Relaxed structures: P-421m AgYTe2(101) on F-43m InP(111)B

2 cells of AgYTe2(101) on 8 of InP(111)B, with [10-1] along [10-1]; the film is strained by +1.2% and −2.1% in the plane and +0.3% along its normal. The learned potential PET-MAD placed the film on the substrate, for up to three pairs of terminations. DFT then relaxed up to 6 Å on each side of the interface, with the rest of the substrate held and the rest of the film rigid, and the same atoms of each slab alone.

The interface (24 Ag, 56 In, 56 P, 48 Te and 24 Y atoms), relaxed in r2SCAN+rVV10:
208
Lattice="8.3241 0 0 0 14.4177 0 0 0 60.48" pbc="T T F"
P 6.245 6.01 6.938
P 2.083 13.219 6.938
In 6.247 3.839 8.507
In 4.372 7.098 8.513
In 8.122 7.091 8.514
In 2.085 11.048 8.507
In 0.21 14.307 8.513
In 3.959 14.3 8.514
P 6.247 1.202 9.096
P 2.085 8.411 9.096
In 2.088 3.614 9.397
In 6.25 10.823 9.397
P 2.087 1.191 9.687
P 4.189 4.822 9.688
P 8.31 4.817 9.687
P 6.249 8.4 9.687
P 0.026 12.03 9.688
P 4.149 12.025 9.687
In 6.242 1.203 11.876
In 2.08 8.412 11.876
In 2.081 1.203 12.213
In 0.002 4.806 12.212
In 4.161 4.806 12.213
In 6.243 8.412 12.213
In 4.164 12.015 12.212
In 8.323 12.015 12.213
P 0 2.403 12.973
P 4.162 2.403 12.973
P 2.081 6.007 12.973
P 6.243 6.007 12.973
P 0 9.612 12.973
P 4.162 9.612 12.973
P 2.081 13.216 12.973
P 6.243 13.216 12.973
In 0 2.403 15.521
In 4.162 2.403 15.521
In 2.081 6.007 15.521
In 6.243 6.007 15.521
In 0 9.612 15.521
In 4.162 9.612 15.521
In 2.081 13.216 15.521
In 6.243 13.216 15.521
P 0 0 16.371
P 4.162 0 16.371
P 2.081 3.604 16.371
P 6.243 3.604 16.371
P 0 7.209 16.371
P 4.162 7.209 16.371
P 2.081 10.813 16.371
P 6.243 10.813 16.371
In 0 0 18.92
In 4.162 0 18.92
In 2.081 3.604 18.92
In 6.243 3.604 18.92
In 0 7.209 18.92
In 4.162 7.209 18.92
In 2.081 10.813 18.92
In 6.243 10.813 18.92
P 2.081 1.202 19.769
P 6.243 1.202 19.769
P 0 4.806 19.769
P 4.162 4.806 19.769
P 2.081 8.41 19.769
P 6.243 8.41 19.769
P 0 12.015 19.769
P 4.162 12.015 19.769
In 2.081 1.202 22.318
In 6.243 1.202 22.318
In 0 4.806 22.318
In 4.162 4.806 22.318
In 2.081 8.41 22.318
In 6.243 8.41 22.318
In 0 12.015 22.318
In 4.162 12.015 22.318
P 0 2.403 23.168
P 4.162 2.403 23.168
P 2.081 6.007 23.168
P 6.243 6.007 23.168
P 0 9.612 23.168
P 4.162 9.612 23.168
P 2.081 13.216 23.168
P 6.243 13.216 23.168
In 0.007 2.378 25.682
In 4.111 2.395 25.729
In 2.044 5.995 25.746
In 6.232 6.067 25.717
In 0.025 9.63 25.743
In 4.162 9.679 25.699
In 2.113 13.229 25.74
In 6.236 13.211 25.706
P 0.004 0.007 26.544
P 6.249 3.622 26.462
P 4.127 7.254 26.511
P 6.258 10.813 26.547
P 4.191 0.02 26.606
P 2.021 3.585 26.643
P 8.306 7.214 26.664
P 2.097 10.832 26.669
In 6.251 3.469 28.957
In 4.101 7.335 29.037
In 5.542 11.252 29.009
In 0.107 0.029 29.089
In 2.031 3.29 29.214
In 8.238 7.458 29.221
In 4.374 14.157 29.179
In 2.139 10.71 29.289
P 4.114 4.762 29.548
P 8.14 11.945 29.683
P 6.366 1.234 30.129
P 6.112 8.494 30.147
P 2.249 0.94 30.172
P 2.078 8.309 30.242
Te 0.159 4.976 30.916
Te 3.39 11.628 31.848
Ag 5.423 13.697 31.887
Te 4.074 4.711 32.033
Ag 5.659 7.02 32.115
Te 7.928 12.482 32.123
Y 6.476 2.921 32.323
Y 5.988 10.186 32.413
Y 2.095 6.992 32.781
Y 2.238 14.184 32.8
Te 8.293 8.751 33.853
Te 4.697 1.024 34.028
Te 0.221 1.603 33.984
Ag 2.659 2.95 34.111
Ag 2.303 10.286 34.058
Te 4.389 8.366 34.24
Te 6.091 4.567 35.285
Te 6.013 11.751 35.324
Te 2.134 5.349 35.491
Te 2.078 12.606 35.629
Ag 7.914 6.647 35.754
Ag 7.864 13.797 35.835
Y 0.184 3.232 36.526
Y 0.159 10.4 36.494
Y 4.584 6.757 36.852
Y 4.584 13.966 36.852
Ag 5.099 3.15 37.64
Ag 5.099 10.358 37.64
Te 2.641 1.683 37.705
Te 2.641 8.892 37.705
Te 6.995 1.004 37.975
Te 6.995 8.212 37.975
Te 0.245 4.606 39.257
Te 0.245 11.815 39.257
Te 4.603 5.291 39.525
Te 4.603 12.5 39.525
Ag 2.143 6.755 39.591
Ag 2.143 13.964 39.591
Y 2.66 3.146 40.38
Y 2.66 10.355 40.38
Y 7.058 6.757 40.749
Y 7.058 13.966 40.749
Ag 7.574 3.15 41.537
Ag 7.574 10.358 41.537
Te 5.115 1.683 41.602
Te 5.115 8.892 41.602
Te 1.145 1.004 41.873
Te 1.145 8.212 41.873
Te 2.719 4.606 43.155
Te 2.719 11.815 43.155
Te 7.077 5.291 43.422
Te 7.077 12.5 43.422
Ag 4.617 6.755 43.488
Ag 4.617 13.964 43.488
Y 5.135 3.146 44.277
Y 5.135 10.355 44.277
Y 1.209 6.757 44.646
Y 1.209 13.966 44.646
Ag 1.724 3.15 45.434
Ag 1.724 10.358 45.434
Te 7.59 1.683 45.499
Te 7.59 8.892 45.499
Te 3.62 1.004 45.77
Te 3.62 8.212 45.77
Te 5.194 4.606 47.052
Te 5.194 11.815 47.052
Te 1.228 5.291 47.319
Te 1.228 12.5 47.319
Ag 7.092 6.755 47.386
Ag 7.092 13.964 47.386
Y 7.609 3.146 48.174
Y 7.609 10.355 48.174
Y 3.683 6.757 48.543
Y 3.683 13.966 48.543
Te 1.745 1.672 49.296
Ag 4.18 3.187 49.3
Te 1.745 8.881 49.296
Ag 4.18 10.396 49.3
Te 6.086 1.022 49.606
Te 6.086 8.231 49.606
Te 7.797 4.64 50.975
Te 7.797 11.849 50.975
Te 3.691 5.237 51.235
Te 3.691 12.446 51.235
Ag 1.337 6.803 51.276
Ag 1.337 14.012 51.276
Y 1.859 2.855 52.017
Y 1.859 10.064 52.017
Y 6.087 6.887 52.284
Y 6.087 14.096 52.284
Ag 6.74 2.761 52.631
Ag 6.74 9.97 52.631
Te 4.317 1.76 53.419
Te 4.317 8.969 53.419
Te 0.255 0.838 53.551
Te 0.255 8.047 53.551

The strained slab of P-421m AgYTe2(101) alone (24 Ag, 48 Te and 24 Y atoms), relaxed in r2SCAN+rVV10:
96
Lattice="8.3241 0 0 0 14.4177 0 0 0 35.84" pbc="T T F"
Te 3.627 4.387 6.847
Te 3.626 11.595 6.848
Te 7.919 5.32 7.02
Te 7.921 12.526 7.022
Ag 5.473 6.301 7.778
Ag 5.473 13.507 7.778
Y 6.134 3.247 8.145
Y 6.134 10.453 8.146
Y 2.061 6.406 8.426
Y 2.062 13.616 8.425
Ag 2.589 3.176 9.146
Ag 2.585 10.388 9.148
Te 0.222 1.588 9.161
Te 0.222 8.795 9.163
Te 4.441 0.982 9.448
Te 4.438 8.192 9.449
Te 6.16 4.569 10.838
Te 6.159 11.777 10.838
Te 2.16 5.218 11.149
Ag 8.05 6.752 11.117
Te 2.158 12.43 11.149
Ag 8.047 13.963 11.115
Y 0.235 3.032 11.86
Y 0.235 10.242 11.861
Y 4.618 6.712 12.262
Y 4.618 13.921 12.262
Te 2.675 1.639 13.115
Ag 5.133 3.105 13.05
Te 2.675 8.848 13.115
Ag 5.133 10.314 13.05
Te 7.029 0.959 13.386
Te 7.029 8.168 13.386
Te 0.279 4.562 14.668
Te 0.279 11.771 14.668
Te 4.637 5.246 14.935
Te 4.637 12.455 14.935
Ag 2.177 6.711 15.002
Ag 2.177 13.919 15.002
Y 2.694 3.102 15.79
Y 2.694 10.31 15.79
Y 7.092 6.712 16.16
Y 7.092 13.921 16.16
Ag 7.608 3.105 16.948
Ag 7.608 10.314 16.948
Te 5.149 1.639 17.013
Te 5.149 8.848 17.013
Te 1.179 0.959 17.283
Te 1.179 8.168 17.283
Te 2.753 4.562 18.565
Te 2.753 11.771 18.565
Te 7.111 5.246 18.833
Te 7.111 12.455 18.833
Ag 4.651 6.711 18.899
Ag 4.651 13.919 18.899
Y 5.169 3.102 19.688
Y 5.169 10.31 19.688
Y 1.243 6.712 20.057
Y 1.243 13.921 20.057
Ag 1.758 3.105 20.845
Ag 1.758 10.314 20.845
Te 7.624 1.639 20.91
Te 7.624 8.848 20.91
Te 3.654 0.959 21.18
Te 3.654 8.168 21.18
Te 5.228 4.562 22.462
Te 5.228 11.771 22.462
Te 1.262 5.246 22.73
Te 1.262 12.455 22.73
Ag 7.126 6.711 22.796
Ag 7.126 13.919 22.796
Y 7.643 3.102 23.585
Y 7.643 10.31 23.585
Y 3.717 6.712 23.954
Y 3.717 13.921 23.954
Te 1.779 1.627 24.706
Ag 4.214 3.142 24.711
Te 1.779 8.836 24.706
Ag 4.214 10.351 24.711
Te 6.12 0.977 25.017
Te 6.12 8.186 25.017
Te 7.832 4.595 26.385
Te 7.832 11.804 26.385
Te 3.725 5.192 26.645
Te 3.725 12.401 26.645
Ag 1.371 6.758 26.687
Ag 1.371 13.967 26.687
Y 1.893 2.811 27.428
Y 1.893 10.019 27.428
Y 6.122 6.842 27.694
Y 6.122 14.051 27.694
Ag 6.774 2.716 28.042
Ag 6.774 9.925 28.042
Te 4.351 1.716 28.83
Te 4.351 8.925 28.83
Te 0.289 0.793 28.962
Te 0.289 8.002 28.962

The interface (24 Ag, 56 In, 56 P, 48 Te and 24 Y atoms), relaxed in r2SCAN+rVV10:
208
Lattice="8.3241 0 0 0 14.4177 0 0 0 60.48" pbc="T T F"
In 4.173 2.575 7.763
In 2.248 5.921 7.761
In 6.102 5.916 7.762
In 0.011 9.783 7.763
In 1.94 13.124 7.762
In 6.41 13.13 7.761
P 0.015 0.289 7.879
P 1.844 3.461 7.875
P 6.506 3.456 7.878
P 0.013 7.205 7.947
P 4.177 7.498 7.879
P 2.344 10.665 7.878
P 6.006 10.67 7.875
P 4.175 14.414 7.947
In 0.009 0.018 10.466
In 2.071 3.595 10.464
In 6.266 3.595 10.467
In 4.171 7.227 10.466
In 2.104 10.803 10.467
In 6.234 10.804 10.464
In 4.172 -0.001 10.557
In 0.01 7.208 10.557
P 4.169 4.805 11.336
P 0.007 12.014 11.336
P 2.083 1.206 11.355
P 6.259 1.204 11.355
P 0.007 4.796 11.355
P 2.097 8.413 11.355
P 6.245 8.415 11.355
P 4.169 12.005 11.355
In 2.081 1.202 13.895
In 6.243 1.202 13.895
In 0 4.806 13.895
In 4.162 4.806 13.895
In 2.081 8.41 13.895
In 6.243 8.41 13.895
In 0 12.015 13.895
In 4.162 12.015 13.895
P 0 2.403 14.745
P 4.162 2.403 14.745
P 2.081 6.007 14.745
P 6.243 6.007 14.745
P 0 9.612 14.745
P 4.162 9.612 14.745
P 2.081 13.216 14.745
P 6.243 13.216 14.745
In 0 2.403 17.293
In 4.162 2.403 17.293
In 2.081 6.007 17.293
In 6.243 6.007 17.293
In 0 9.612 17.293
In 4.162 9.612 17.293
In 2.081 13.216 17.293
In 6.243 13.216 17.293
P 0 0 18.143
P 4.162 0 18.143
P 2.081 3.604 18.143
P 6.243 3.604 18.143
P 0 7.209 18.143
P 4.162 7.209 18.143
P 2.081 10.813 18.143
P 6.243 10.813 18.143
In 0 0 20.692
In 4.162 0 20.692
In 2.081 3.604 20.692
In 6.243 3.604 20.692
In 0 7.209 20.692
In 4.162 7.209 20.692
In 2.081 10.813 20.692
In 6.243 10.813 20.692
P 2.081 1.202 21.541
P 6.243 1.202 21.541
P 0 4.806 21.541
P 4.162 4.806 21.541
P 2.081 8.41 21.541
P 6.243 8.41 21.541
P 0 12.015 21.541
P 4.162 12.015 21.541
In 2.081 1.202 24.09
In 6.243 1.202 24.09
In 0 4.806 24.09
In 4.162 4.806 24.09
In 2.081 8.41 24.09
In 6.243 8.41 24.09
In 0 12.015 24.09
In 4.162 12.015 24.09
P 8.316 2.393 24.824
P 2.05 6.001 24.933
P 4.167 9.632 24.855
P 6.256 13.22 24.932
P 4.164 2.389 24.971
P 6.248 6.006 24.965
P 0.021 9.619 24.991
P 2.077 13.219 25.044
In 8.291 2.274 27.31
In 4.188 9.752 27.37
In 4.209 2.397 27.545
In 1.852 6.034 27.491
In 6.252 6.08 27.545
In 6.402 13.153 27.476
In 0.121 9.65 27.574
In 2.002 13.154 27.664
P 4.029 7.269 27.938
P 2.028 3.552 28.19
P 6.305 3.605 28.294
P 4.245 14.326 28.296
P 6.302 10.781 28.384
P 8.303 0.065 28.598
P 8.232 7.318 28.599
P 2.237 10.787 28.643
In 3.454 7.867 30.333
In 0.738 3.251 30.365
Ag 6.335 3.334 30.71
Te 4.712 13.853 30.739
Ag 6.558 11.207 30.756
Te 5.551 6.045 31.264
Y 7.645 0.457 31.415
Y 3.416 11.014 31.447
Te 0.734 12.319 31.431
Te 1.549 5.797 31.469
Y 7.792 7.962 31.456
Y 3.73 4.137 32.599
Te 1.645 2.002 33.059
Te 5.992 9.88 33.117
Ag 4.181 7.682 33.249
Te 1.727 9.222 33.163
Ag 4.042 0.648 33.28
Te 6.144 2.473 33.315
Te 7.555 13.557 34.522
Te 7.607 6.334 34.551
Te 3.662 12.653 34.586
Ag 1.073 11.463 34.853
Ag 1.131 4.204 34.958
Te 3.664 5.57 35.139
Y 1.765 0.381 35.696
Y 1.67 7.714 35.749
Y 6.155 4.117 36.049
Y 6.155 11.326 36.049
Ag 6.67 0.515 36.837
Ag 6.67 7.724 36.837
Te 4.212 1.981 36.902
Te 4.212 9.19 36.902
Te 0.242 2.661 37.173
Te 0.242 9.87 37.173
Te 1.816 6.267 38.455
Te 1.816 13.476 38.455
Te 6.174 5.583 38.722
Te 6.174 12.792 38.722
Ag 3.714 4.118 38.788
Ag 3.714 11.327 38.788
Y 4.231 0.519 39.577
Y 4.231 7.727 39.577
Y 0.305 4.117 39.946
Y 0.305 11.326 39.946
Ag 0.82 0.515 40.734
Ag 0.82 7.724 40.734
Te 6.686 1.981 40.799
Te 6.686 9.19 40.799
Te 2.716 2.661 41.07
Te 2.716 9.87 41.07
Te 4.29 6.267 42.352
Te 4.29 13.476 42.352
Te 0.324 5.583 42.619
Te 0.324 12.792 42.619
Ag 6.188 4.118 42.685
Ag 6.188 11.327 42.685
Y 6.706 0.519 43.474
Y 6.706 7.727 43.474
Y 2.78 4.117 43.843
Y 2.78 11.326 43.843
Ag 3.295 0.515 44.632
Ag 3.295 7.724 44.632
Te 0.837 1.981 44.696
Te 0.837 9.19 44.696
Te 5.191 2.661 44.967
Te 5.191 9.87 44.967
Te 6.765 6.267 46.249
Te 6.765 13.476 46.249
Te 2.799 5.583 46.516
Te 2.799 12.792 46.516
Ag 0.339 4.118 46.583
Ag 0.339 11.327 46.583
Y 0.856 0.519 47.371
Y 0.856 7.727 47.371
Y 5.254 4.117 47.741
Y 5.254 11.326 47.741
Ag 5.751 0.478 48.498
Te 3.316 1.993 48.493
Ag 5.751 7.687 48.498
Te 3.316 9.202 48.493
Te 7.657 2.643 48.803
Te 7.657 9.852 48.803
Te 1.044 6.234 50.172
Te 1.044 13.443 50.172
Te 5.262 5.637 50.432
Te 5.262 12.845 50.432
Ag 2.908 4.071 50.474
Ag 2.908 11.28 50.474
Y 3.43 0.809 51.214
Y 3.43 8.018 51.214
Y 7.658 3.987 51.481
Y 7.658 11.196 51.481
Ag 8.311 0.904 51.828
Ag 8.311 8.113 51.828
Te 5.888 1.904 52.617
Te 5.888 9.113 52.617
Te 1.826 2.827 52.748
Te 1.826 10.036 52.748
